Relaxed crystal structures

Cs13Fe4O17 (P1), relaxed in r2SCAN+U:
{"group": "P1", "cell": {"a": 6.393, "b": 11.385, "c": 11.882, "alpha": 91.35, "beta": 104.09, "gamma": 105.18}, "sites": [["Cs", "1a", 0, 0, 0], ["Cs", "1a", 0.0174, 0.26, 0.7912], ["Cs", "1a", 0.1811, 0.3767, 0.1357], ["Cs", "1a", 0.2194, 0.8028, 0.4743], ["Cs", "1a", 0.242, 0.1115, 0.3446], ["Cs", "1a", 0.3773, 0.7196, 0.9783], ["Cs", "1a", 0.3984, 0.0091, 0.7552], ["Cs", "1a", 0.4634, 0.3415, 0.6254], ["Cs", "1a", 0.5733, 0.6024, 0.3945], ["Cs", "1a", 0.6156, 0.9126, 0.2593], ["Cs", "1a", 0.6732, 0.4628, 0.9658], ["Cs", "1a", 0.7581, 0.7192, 0.7311], ["Cs", "1a", 0.883, 0.3194, 0.4235], ["Fe", "1a", 0.1788, 0.5692, 0.6817], ["Fe", "1a", 0.6078, 0.1553, 0.0534], ["Fe", "1a", 0.8275, 0.0096, 0.5799], ["Fe", "1a", 0.9767, 0.7261, 0.1571], ["O", "1a", 0.0584, 0.1181, 0.5605], ["O", "1a", 0.07, 0.8723, 0.2278], ["O", "1a", 0.2004, 0.6706, 0.2109], ["O", "1a", 0.2357, 0.7248, 0.7117], ["O", "1a", 0.2719, 0.5637, 0.5587], ["O", "1a", 0.3255, 0.5043, 0.7923], ["O", "1a", 0.3961, 0.2274, 0.0303], ["O", "1a", 0.3977, 0.3541, 0.3747], ["O", "1a", 0.5061, 0.0003, 0.0222], ["O", "1a", 0.6241, 0.0841, 0.5382], ["O", "1a", 0.7252, 0.6402, 0.1737], ["O", "1a", 0.7437, 0.216, 0.9512], ["O", "1a", 0.7625, 0.8616, 0.5155], ["O", "1a", 0.7997, 0.1663, 0.1872], ["O", "1a", 0.8668, 0.9862, 0.7243], ["O", "1a", 0.9107, 0.4798, 0.6695], ["O", "1a", 0.9143, 0.7266, 0.008]]}

Rb13Fe4O17 (P1), relaxed in r2SCAN+U:
{"group": "P1", "cell": {"a": 6.084, "b": 10.846, "c": 11.295, "alpha": 91.13, "beta": 104.21, "gamma": 104.7}, "sites": [["Rb", "1a", 0, 0, 0], ["Rb", "1a", 0.0243, 0.259, 0.7912], ["Rb", "1a", 0.1815, 0.3813, 0.1379], ["Rb", "1a", 0.2202, 0.8051, 0.4747], ["Rb", "1a", 0.2302, 0.11, 0.3458], ["Rb", "1a", 0.3796, 0.7182, 0.9765], ["Rb", "1a", 0.3978, 0.0078, 0.7555], ["Rb", "1a", 0.4571, 0.337, 0.6251], ["Rb", "1a", 0.5737, 0.6035, 0.3949], ["Rb", "1a", 0.6084, 0.9033, 0.2534], ["Rb", "1a", 0.6794, 0.4618, 0.9668], ["Rb", "1a", 0.752, 0.7164, 0.7288], ["Rb", "1a", 0.8815, 0.3203, 0.4253], ["Fe", "1a", 0.1751, 0.5696, 0.6813], ["Fe", "1a", 0.6056, 0.1546, 0.0534], ["Fe", "1a", 0.8226, 0.0103, 0.5812], ["Fe", "1a", 0.9751, 0.7229, 0.1537], ["O", "1a", 0.0646, 0.1245, 0.5634], ["O", "1a", 0.0792, 0.874, 0.2312], ["O", "1a", 0.2096, 0.6619, 0.2072], ["O", "1a", 0.2383, 0.7328, 0.7128], ["O", "1a", 0.2655, 0.5627, 0.5502], ["O", "1a", 0.3311, 0.5, 0.7961], ["O", "1a", 0.3831, 0.2306, 0.0253], ["O", "1a", 0.4012, 0.3541, 0.3753], ["O", "1a", 0.5032, 0.9924, 0.0194], ["O", "1a", 0.611, 0.0913, 0.5438], ["O", "1a", 0.7114, 0.6333, 0.1711], ["O", "1a", 0.7521, 0.2196, 0.948], ["O", "1a", 0.751, 0.8569, 0.5089], ["O", "1a", 0.7992, 0.164, 0.196], ["O", "1a", 0.8688, 0.9833, 0.7324], ["O", "1a", 0.8956, 0.4779, 0.6715], ["O", "1a", 0.9042, 0.7255, -0.0035]]}

Rb13Fe4O17 (P-1), relaxed in r2SCAN+U:
{"group": "P-1", "cell": {"a": 6.042, "b": 11.035, "c": 10.926, "alpha": 87.78, "beta": 103.91, "gamma": 104.7}, "sites": [["Rb", "1a", 0, 0, 0], ["Rb", "2i", 0.5453, 0.9743, 0.2634], ["Rb", "2i", 0.6926, 0.249, 0.0322], ["Rb", "2i", 0.8571, 0.365, 0.3639], ["Rb", "2i", 0.1029, 0.8907, 0.427], ["Rb", "2i", 0.3193, 0.433, 0.1071], ["Rb", "2i", 0.5317, 0.3639, 0.6261], ["Fe", "2i", 0.2787, 0.2038, 0.3359], ["Fe", "2i", 0.0882, 0.3522, 0.7927], ["O", "1d", 0.5, 0, 0], ["O", "2i", 0.3429, 0.3632, 0.3581], ["O", "2i", 0.3824, 0.1966, 0.2032], ["O", "2i", 0.411, 0.1341, 0.4674], ["O", "2i", 0.9884, 0.127, 0.324], ["O", "2i", 0.116, 0.4957, 0.8618], ["O", "2i", 0.3599, 0.3287, 0.8562], ["O", "2i", 0.8611, 0.2246, 0.8058], ["O", "2i", 0.0385, 0.3648, 0.6322]]}

Cs13Fe4O17 (P1), relaxed in r2SCAN+U:
{"group": "P1", "cell": {"a": 6.362, "b": 11.557, "c": 11.686, "alpha": 89, "beta": 76.26, "gamma": 74.14}, "sites": [["Cs", "1a", 0, 0, 0], ["Cs", "1a", 0.0139, 0.6851, 0.1316], ["Cs", "1a", 0.147, 0.4173, 0.3572], ["Cs", "1a", 0.1719, 0.7919, 0.7273], ["Cs", "1a", 0.2094, 0.0705, 0.4885], ["Cs", "1a", 0.2483, 0.452, 0.8391], ["Cs", "1a", 0.3472, 0.1902, 0.0883], ["Cs", "1a", 0.3771, 0.8694, 0.2157], ["Cs", "1a", 0.5505, 0.0697, 0.7465], ["Cs", "1a", 0.5896, 0.3212, 0.5277], ["Cs", "1a", 0.6733, 0.4683, 0.0609], ["Cs", "1a", 0.8045, 0.5419, 0.6753], ["Cs", "1a", 0.8365, 0.7934, 0.4702], ["Fe", "1a", 0.4171, 0.6347, 0.4338], ["Fe", "1a", 0.6093, 0.7869, 0.8986], ["Fe", "1a", 0.7695, 0.0726, 0.3178], ["Fe", "1a", 0.9754, 0.2307, 0.7768], ["O", "1a", 0.015, 0.1075, 0.259], ["O", "1a", 0.0289, 0.0777, 0.7546], ["O", "1a", 0.0663, 0.236, 0.9037], ["O", "1a", 0.1219, 0.2932, 0.6608], ["O", "1a", 0.1772, 0.4409, 0.0989], ["O", "1a", 0.2693, 0.5702, 0.548], ["O", "1a", 0.3338, 0.6304, 0.3036], ["O", "1a", 0.3548, 0.7872, 0.4605], ["O", "1a", 0.3612, 0.7542, 0.9608], ["O", "1a", 0.5314, 0.1836, 0.3103], ["O", "1a", 0.5637, 0.9257, 0.9682], ["O", "1a", 0.6519, 0.7993, 0.749], ["O", "1a", 0.6888, 0.5578, 0.4364], ["O", "1a", 0.7038, 0.3156, 0.7826], ["O", "1a", 0.7262, 0.0606, 0.4675], ["O", "1a", 0.82, 0.9335, 0.2475], ["O", "1a", 0.8427, 0.6691, 0.9051]]}

K13Fe4O17 (P-1), relaxed in r2SCAN+U:
{"group": "P-1", "cell": {"a": 5.763, "b": 10.542, "c": 10.434, "alpha": 87.65, "beta": 103.89, "gamma": 103.75}, "sites": [["K", "1a", 0, 0, 0], ["K", "2i", 0.5514, 0.9656, 0.2564], ["K", "2i", 0.7082, 0.2493, 0.0365], ["K", "2i", 0.862, 0.3694, 0.3624], ["K", "2i", 0.1142, 0.8925, 0.4309], ["K", "2i", 0.3251, 0.4319, 0.1067], ["K", "2i", 0.5343, 0.3646, 0.6249], ["Fe", "2i", 0.2801, 0.204, 0.3379], ["Fe", "2i", 0.0945, 0.3477, 0.7933], ["O", "1d", 0.5, 0, 0], ["O", "2i", 0.3507, 0.3704, 0.3581], ["O", "2i", 0.3911, 0.1925, 0.2006], ["O", "2i", 0.4032, 0.1331, 0.482], ["O", "2i", 0.9749, 0.1318, 0.3215], ["O", "2i", 0.1161, 0.4971, 0.8645], ["O", "2i", 0.3851, 0.3291, 0.855], ["O", "2i", 0.8723, 0.2104, 0.8108], ["O", "2i", 0.0343, 0.3611, 0.6251]]}

K13Fe4O17 (I4), relaxed in r2SCAN+U:
{"group": "I4", "cell": {"a": 14.602, "c": 5.671}, "sites": [["K", "2a", 0, 0, 0.98], ["K", "8c", 0.1583, 0.9167, 0.4551], ["K", "8c", 0.3727, 0.9934, 0.3821], ["K", "8c", 0.2791, 0.8329, -0.0566], ["Fe", "8c", 0.2747, 0.0649, -0.11], ["O", "2a", 0, 0, 0.486], ["O", "8c", 0.3674, 0.9933, 0.8794], ["O", "8c", 0.1998, 0.0009, 0.0567], ["O", "8c", 0.3148, 0.1746, -0.0432], ["O", "8c", 0.2344, 0.0799, 0.612]]}

K13Fe4O17 (P-1), relaxed in r2SCAN+U:
{"group": "P-1", "cell": {"a": 7.774, "b": 10.026, "c": 7.916, "alpha": 93.85, "beta": 90.5, "gamma": 76.81}, "sites": [["K", "1e", 0.5, 0.5, 0], ["K", "2i", 0.0855, 0.2136, 0.4606], ["K", "2i", 0.6155, 0.1872, 0.0935], ["K", "2i", 0.0676, 0.9434, 0.2114], ["K", "2i", 0.5463, 0.9409, 0.2862], ["K", "2i", 0.1143, 0.5127, 0.8018], ["K", "2i", 0.686, 0.531, 0.6321], ["Fe", "2i", 0.1722, 0.2238, 0.008], ["Fe", "2i", 0.6413, 0.2309, 0.4987], ["O", "1g", 0, 0.5, 0.5], ["O", "2i", 0.9817, 0.2074, 0.1027], ["O", "2i", 0.1435, 0.238, 0.7971], ["O", "2i", 0.2512, 0.3712, 0.0636], ["O", "2i", 0.3063, 0.0667, 0.0425], ["O", "2i", 0.4442, 0.2026, 0.4291], ["O", "2i", 0.6442, 0.2662, 0.7154], ["O", "2i", 0.6662, 0.3559, 0.3637], ["O", "2i", 0.7944, 0.0779, 0.4736]]}
